Relaxed crystal structures

Ca(OH)Cl (P63mc), relaxed in r2SCAN+rVV10:
{"group": "P6_3mc", "cell": {"a": 3.783, "c": 10.328}, "sites": [["Ca", "2b", "1/3", "2/3", 0], ["O", "2b", "1/3", "2/3", 0.5749], ["H", "2b", "1/3", "2/3", 0.6686], ["Cl", "2a", 0, 0, 0.3285]]}

Ca(OH)2 (Pmn21), relaxed in r2SCAN+rVV10:
{"group": "Pmn2_1", "cell": {"a": 3.553, "b": 5.895, "c": 4.888}, "sites": [["Ca", "2a", 0, 0.2287, 0.95], ["O", "2a", 0, 0.5753, 0.221], ["O", "2a", 0, 0.8793, 0.7405], ["H", "2a", 0, 0.4781, 0.3812], ["H", "2a", 0, 0.7725, 0.8912]]}

CaBe(OH)4 (Fdd2), relaxed in r2SCAN+rVV10:
{"group": "Fdd2", "cell": {"a": 10.934, "b": 6.224, "c": 9.671}, "sites": [["Ca", "8a", 0, 0, 0.98], ["Be", "8a", 0, 0, 0.4958], ["O", "16b", 0.9244, 0.6658, 0.0974], ["O", "16b", 0.0945, 0.6449, 0.9044], ["H", "16b", 0.9783, 0.6761, 0.1763], ["H", "16b", 0.1484, 0.6847, 0.98]]}

CaBe(OH)4 (I41/a), relaxed in r2SCAN+rVV10:
{"group": "I4_1/a", "origin": 1, "cell": {"a": 7.166, "c": 6.351}, "sites": [["Ca", "4a", 0, 0, 0], ["Be", "4b", 0, 0, 0.5], ["O", "16f", 0.0464, 0.1787, 0.3476], ["H", "16f", 0.1695, 0.1499, 0.2881]]}

CaBe(OH)4 (Cc), relaxed in r2SCAN+rVV10:
{"group": "Cc", "cell": {"a": 6.189, "b": 10.994, "c": 5.636, "beta": 122.21}, "sites": [["Ca", "4a", 0, 0.1385, 0], ["Be", "4a", 0.0225, 0.3755, 0.5331], ["O", "4a", 0.0885, 0.2685, 0.3836], ["O", "4a", 0.2642, 0.0474, 0.8135], ["O", "4a", 0.2746, 0.4657, 0.7031], ["O", "4a", 0.4749, 0.1823, 0.2704], ["H", "4a", 0.0292, 0.381, 0.9102], ["H", "4a", 0.1821, 0.2135, 0.5409], ["H", "4a", 0.2753, 0.0101, 0.4509], ["H", "4a", 0.3611, 0.4267, 0.8851]]}

CaBe(OH)4 (Cc), relaxed in r2SCAN+rVV10:
{"group": "Cc", "cell": {"a": 7.28, "b": 6.194, "c": 7.181, "beta": 95.76}, "sites": [["Ca", "4a", 0.98, 0.6121, 0.23], ["Be", "4a", 0.0011, 0.1218, 0.2322], ["O", "4a", 0.1828, 0.9624, 0.2447], ["O", "4a", 0.8128, 0.9797, 0.2275], ["O", "4a", 0.0244, 0.2772, 0.4208], ["O", "4a", 0.0147, 0.2737, 0.0483], ["H", "4a", 0.2076, 0.9026, 0.3689], ["H", "4a", 0.8017, 0.9434, 0.357], ["H", "4a", 0.129, 0.2101, 0.4926], ["H", "4a", 0.1395, 0.3312, 0.0793]]}

CaBe(OH)4 (Cc), relaxed in r2SCAN:
{"group": "Cc", "cell": {"a": 7.333, "b": 6.228, "c": 7.205, "beta": 95.39}, "sites": [["Ca", "4a", 0.98, 0.6127, 0.23], ["Be", "4a", 0.0027, 0.1231, 0.2316], ["O", "4a", 0.1833, 0.9647, 0.2447], ["O", "4a", 0.8156, 0.9813, 0.2271], ["O", "4a", 0.0244, 0.278, 0.4198], ["O", "4a", 0.0178, 0.2752, 0.0487], ["H", "4a", 0.2049, 0.9047, 0.3682], ["H", "4a", 0.8029, 0.9483, 0.3563], ["H", "4a", 0.1296, 0.2132, 0.4894], ["H", "4a", 0.1412, 0.3323, 0.0793]]}
